Relaxed crystal structures

Sb6As2Te3 (R-3m), relaxed in r2SCAN+D4:
{"group": "R-3m", "cell": {"a": 4.224, "c": 62.973}, "sites": [["Sb", "6c", 0, 0, 0.0909], ["Sb", "6c", 0, 0, 0.179], ["As", "6c", 0, 0, 0.361], ["Sb", "6c", 0, 0, 0.4491], ["Te", "3a", 0, 0, 0], ["Te", "6c", 0, 0, 0.2815]]}

As8Se3 (R-3m), relaxed in r2SCAN+D4:
{"group": "R-3m", "cell": {"a": 3.74, "c": 62.169}, "sites": [["As", "6c", 0, 0, 0.0975], ["As", "6c", 0, 0, 0.177], ["As", "6c", 0, 0, 0.3615], ["As", "6c", 0, 0, 0.4516], ["Se", "3a", 0, 0, 0], ["Se", "6c", 0, 0, 0.2816]]}
